Relaxed surfaces of RuP (Pnma)

Miller indices refer to the conventional cell with roughly a = 5.5 Å, b = 3.2 Å, c = 6.1 Å. A slab's termination, or an adsorbate's site, needn't be the most stable one. Unless it was free, the lattice is the bulk crystal's, which may come from another functional.

A (101) slab (8 P and 8 Ru atoms), relaxed in RPBE:
16
Lattice="3.1886 0 0 0 8.3466 0 0 0 21.6762" pbc="T T F"
P 0.797 7.406 7.336
P 0.797 2.745 7.747
Ru 2.391 0.823 7.88
Ru 0.797 5.125 8.099
Ru 2.391 3.129 9.563
P 2.391 5.568 9.715
Ru 0.797 7.472 9.701
P 2.391 0.865 10.245
P 0.797 2.861 11.431
Ru 2.391 4.6 11.976
P 0.797 6.505 11.961
Ru 0.797 0.597 12.114
Ru 2.391 6.947 13.577
Ru 0.797 2.903 13.797
P 2.391 0.981 13.929
P 2.391 4.667 14.34

A (101) slab with H added as an adsorbate (1 H, 16 P and 16 Ru atoms), relaxed in RPBE with the first 16 atoms held:
33
Lattice="6.3772 0 0 0 8.3466 0 0 0 21.6762" pbc="T T F"
P 0.797 7.405 6.086
P 3.986 7.405 6.086
P 0.797 2.745 6.497
P 3.986 2.745 6.497
Ru 2.391 0.823 6.629
Ru 5.58 0.823 6.629
Ru 0.797 5.125 6.849
Ru 3.986 5.125 6.849
Ru 2.391 3.129 8.313
Ru 5.58 3.129 8.313
P 2.391 5.568 8.465
P 5.58 5.568 8.465
Ru 0.797 7.472 8.451
Ru 3.986 7.472 8.451
P 2.391 0.865 8.995
P 5.58 0.865 8.995
P 3.986 2.84 10.169
P 0.797 2.853 10.164
Ru 2.349 4.622 10.721
Ru 5.622 4.621 10.722
P 0.797 6.506 10.667
P 3.986 6.459 10.711
Ru 0.797 0.61 10.827
Ru 3.986 0.539 10.904
Ru 2.291 6.952 12.384
Ru 5.68 6.951 12.384
Ru 0.798 2.889 12.547
Ru 3.985 2.896 12.506
P 2.377 0.974 12.672
P 5.595 0.974 12.673
P 2.414 4.636 13.083
P 5.558 4.635 13.083
H 0.797 6.864 13.42

A (101) slab (16 P and 16 Ru atoms), relaxed in RPBE with the first 16 atoms held:
32
Lattice="6.3772 0 0 0 8.3466 0 0 0 21.6762" pbc="T T F"
P 0.797 7.405 6.086
P 3.986 7.405 6.086
P 0.797 2.745 6.497
P 3.986 2.745 6.497
Ru 2.391 0.823 6.629
Ru 5.58 0.823 6.629
Ru 0.797 5.125 6.849
Ru 3.986 5.125 6.849
Ru 2.391 3.129 8.313
Ru 5.58 3.129 8.313
P 2.391 5.568 8.465
P 5.58 5.568 8.465
Ru 0.797 7.472 8.451
Ru 3.986 7.472 8.451
P 2.391 0.865 8.995
P 5.58 0.865 8.995
P 0.801 2.859 10.181
P 3.982 2.86 10.182
Ru 2.388 4.607 10.729
Ru 5.584 4.606 10.718
P 0.809 6.507 10.705
P 3.974 6.505 10.706
Ru 0.895 0.595 10.871
Ru 3.89 0.595 10.873
Ru 5.582 6.976 12.3
Ru 2.391 6.932 12.355
Ru 0.793 2.899 12.545
Ru 3.991 2.902 12.544
P 5.581 0.992 12.64
P 2.391 0.965 12.73
P 2.392 4.657 13.104
P 5.581 4.67 13.075
